Relaxed structures from a DFT study of a vacancy of Si next to interstitial F in SiC (P63mc); 4H polytype, on the quasi-cubic site of Si

They can include metastable forms, forms that only their symmetry keeps from distorting, and reference structures, such as a clean host or a free molecule. Many lattices were held, and may come from another functional. Learned potentials proposed many of the starting structures, and made any amorphous part.

A supercell with the defect (80 C, 1 F and 79 Si atoms, charge -2, net moment 1 μB), relaxed in HSE06:
160
Lattice="-6.1558 10.6622 0 7.6948 -2.6655 -10.0772 -12.3116 -5.3311 0" pbc="T T T"
F 1.549 -2.848 -9.386
C -6.159 -5.333 -8.187
C -3.081 -5.33 -8.193
C -7.696 -2.659 -8.186
C -4.625 -2.667 -8.188
C -1.54 -2.668 -8.192
C 4.619 -2.666 -8.184
C -9.234 0.001 -8.188
C -6.154 0.005 -8.193
C -3.074 0.001 -8.192
C 0.002 0.001 -8.195
C 3.078 0 -8.193
C -10.765 2.665 -8.183
C -7.694 2.665 -8.188
C -4.614 2.674 -8.19
C -1.538 2.672 -8.185
C 1.537 2.665 -8.192
C -6.158 5.339 -8.19
C -3.074 5.343 -8.184
C 0.001 5.335 -8.187
C 1.541 -2.687 -7.978
Si -4.619 -6.219 -7.559
Si -6.161 -3.557 -7.561
Si -3.078 -3.55 -7.569
Si -7.693 -0.886 -7.559
Si -4.615 -0.887 -7.564
Si -1.531 -0.893 -7.568
Si 4.61 -0.892 -7.562
Si -9.233 1.777 -7.554
Si -6.153 1.781 -7.56
Si -3.076 1.778 -7.562
Si -0.003 1.771 -7.566
Si 3.075 1.771 -7.57
Si -7.696 4.445 -7.563
Si -1.539 4.444 -7.556
Si 1.536 4.439 -7.563
Si -4.617 4.454 -7.561
Si 0 7.114 -7.561
Si -0.043 -3.569 -7.499
Si 1.539 -0.856 -7.539
Si -3.036 7.094 -7.493
C -7.695 -6.221 -5.656
C -9.241 -3.557 -5.672
C -6.16 -3.556 -5.667
C -3.078 -3.557 -5.671
C -10.779 -0.892 -5.671
C -7.696 -0.887 -5.671
C -4.619 -0.888 -5.674
C -1.536 -0.893 -5.669
C -12.308 1.777 -5.658
C -9.233 1.775 -5.663
C -6.156 1.778 -5.672
C -3.081 1.777 -5.668
C -0.005 1.774 -5.663
C -10.773 4.442 -5.66
C -7.697 4.445 -5.67
C -1.541 4.441 -5.658
C -4.618 4.451 -5.666
C 1.538 -0.887 -5.644
C -6.17 7.101 -5.62
C -3.062 7.101 -5.614
Si -7.703 -2.665 -5.05
Si -4.614 -2.664 -5.051
Si -9.232 -5.329 -5.033
Si -6.155 -5.328 -5.036
Si -1.548 -2.663 -5.025
Si -12.311 -0.001 -5.034
Si -9.236 -0.006 -5.04
Si -6.155 0.004 -5.027
Si -3.076 -0.004 -5.043
Si -0.005 -0.001 -5.031
Si -13.838 2.669 -5.02
Si -10.766 2.664 -5.031
Si -7.691 2.668 -5.039
Si -4.62 2.671 -5.041
Si -1.544 2.661 -5.033
Si 1.534 2.663 -5.041
Si -9.232 5.333 -5.037
Si -6.16 5.325 -5.022
Si -3.076 5.323 -5.018
Si -4.616 7.995 -5.021
C -10.78 -2.67 -3.151
C -7.707 -2.669 -3.176
C -4.608 -2.666 -3.177
C -9.243 -0.013 -3.174
C -6.156 0.007 -3.153
C -3.072 -0.012 -3.175
C -7.688 2.673 -3.174
C -4.624 2.676 -3.174
C -9.233 5.33 -3.15
C -9.232 -5.331 -3.146
C -12.314 -0.001 -3.147
C -0.002 0 -3.144
C -13.842 2.67 -3.135
C -10.766 2.663 -3.142
C -1.547 2.66 -3.144
C -12.308 5.335 -3.145
C -6.157 5.329 -3.141
C -3.078 5.325 -3.137
C -7.697 7.997 -3.141
C -4.615 7.996 -3.137
Si -6.157 -1.771 -2.552
Si -10.774 -4.443 -2.517
Si -7.692 -4.433 -2.516
Si -12.319 -1.78 -2.517
Si -9.233 -1.772 -2.528
Si -3.084 -1.767 -2.523
Si -13.851 0.887 -2.512
Si -10.76 0.881 -2.505
Si -7.708 0.894 -2.488
Si -4.6 0.897 -2.485
Si -1.554 0.881 -2.502
Si -9.217 3.547 -2.506
Si -6.155 3.541 -2.52
Si -3.092 3.54 -2.499
Si -15.386 3.556 -2.513
Si -12.3 3.558 -2.51
Si -10.767 6.232 -2.518
Si -7.695 6.219 -2.515
Si -4.618 6.215 -2.511
Si -6.158 8.887 -2.513
C -6.158 -2.064 -0.751
C -7.91 1.004 -0.727
C -4.387 1.015 -0.732
C -10.756 -4.443 -0.622
C -12.318 -1.778 -0.622
C -9.244 -1.775 -0.633
C -13.861 0.905 -0.619
C -10.82 0.879 -0.612
C -1.489 0.876 -0.61
C -15.391 3.549 -0.62
C -12.306 3.564 -0.618
C -9.238 3.59 -0.615
C -6.154 3.555 -0.629
C -3.066 3.598 -0.609
C -13.864 6.201 -0.619
C -10.757 6.22 -0.62
C -7.69 6.226 -0.62
C -4.623 6.223 -0.618
C -9.223 8.892 -0.628
C -6.148 8.887 -0.618
Si -10.774 -2.661 -0.01
Si -7.713 -2.667 -0.012
Si -15.389 0.013 -0.001
Si -12.333 0.001 -0.003
Si -9.219 0.027 -0.033
Si -3.094 0.032 -0.031
Si -7.696 2.627 -0.035
Si -4.607 2.63 -0.036
Si -13.845 2.673 -0.004
Si -10.761 2.662 -0.01
Si -1.551 2.659 -0.009
Si -18.448 5.333 0.001
Si -15.389 5.324 -0.002
Si -12.305 5.343 -0.006
Si -9.232 5.337 -0.002
Si -6.16 5.317 -0.009
Si -10.759 8.01 -0.006
Si -7.697 8.003 -0.006
Si -4.619 7.992 -0.002
